Monoclinic Li4H2O2BrCl from first principles

Li4H2O2BrCl was built from Na2HOBr (P21/m; itself a constructed crystal) by replacing 50% of the Br by Cl in an ordered pattern, then replacing Na by Li.

Method
Structure relaxed by r2SCAN in our DFT code. Also run on that structure: the hybrid HSE06 (our DFT code). Relaxed separately: PBEsol (our DFT code).

Computing times, on virtual CPUs of a shared AMD EPYC server
Method | k-points | One run
r2SCAN (our DFT code) | 5×7×4 | 39 s on 1 CPU
PBEsol (our DFT code) | 5×7×4 | 24 s on 1 CPU
r2SCAN+D3(BJ)-ATM (our DFT code) | 5×7×4 | 25 s on 1 CPU
LC-ωPBE (VASP) | 3×4×2 | not given
HSE06 (our DFT code) | 3×4×2 | 33 s on 1 CPU
HSE06+BSE (VASP) | 5×7×4 | not given
One run is the wall time to compute the 10-atom cell from scratch, at fixed geometry with those k-points, plus any analysis of its bands, orbitals and charges, which differs between methods. The time of a method with +BSE in its name includes its semilocal bands and screening, but not the run whose gap it borrows.

The formation energy's elemental references include the Br2 molecule.

Structure
data_Li4H2O2BrCl
_symmetry_space_group_name_H-M 'Pm'
_symmetry_Int_Tables_number 6
_cell_length_a 5.822
_cell_length_b 3.299
_cell_length_c 6.558
_cell_angle_alpha 90
_cell_angle_beta 106.38
_cell_angle_gamma 90
loop_
_atom_site_label
_atom_site_fract_x
_atom_site_fract_y
_atom_site_fract_z
H1 0.6527 0.5 0.2958
H2 0.3498 0 0.7098
O1 0.8253 0.5 0.3302
O2 0.1769 0 0.67
Li1 0.1559 0.5 0.4627
Li2 0.8395 0 0.5409
Li3 0.1565 0.5 0.8601
Li4 0.8239 0 0.1289
Cl1 0.7213 0.5 0.8052
Br1 0.2982 0 0.1964

Stability
At 0 K, r2SCAN finds no imaginary vibration at the zone centre, though the machine-learned potential SevenNet-l3i5 finds almost no stiffness against one strain.

Properties
Property | r2SCAN | HSE06 | PBEsol
Band gap (eV) | 4.62 | 5.16 | 3.85
Formation energy (eV/atom) | −1.733 | n/a | −1.642
Volume per atom (Å³) | 12.09 | n/a | 11.79
Mean static permittivity | 12.3 | n/a | 13.0

In r2SCAN the gap is direct; the valence edge is mainly Br p. LC-ωPBE typically makes a semiconductor's gap 4.5 eV too wide. The hybrid LC-ωPBE in the program VASP disagrees on the band gap, giving 10.48 eV. Excitons were added by the Bethe-Salpeter equation (HSE06+BSE, in VASP), on PBEsol bands moved rigidly to the gap of HSE06. The equation's k-mesh and limited bands can put its refractive index 5% off, or 10% near the absorption edge. HSE06's gap is often 1 to 3 eV too narrow in a wide-gap crystal, and about 1 eV in a thin film, which puts the excitons too low by as much, and an index up to 15% too high. In HSE06+BSE, the mean refractive index at 589 nm is 1.88.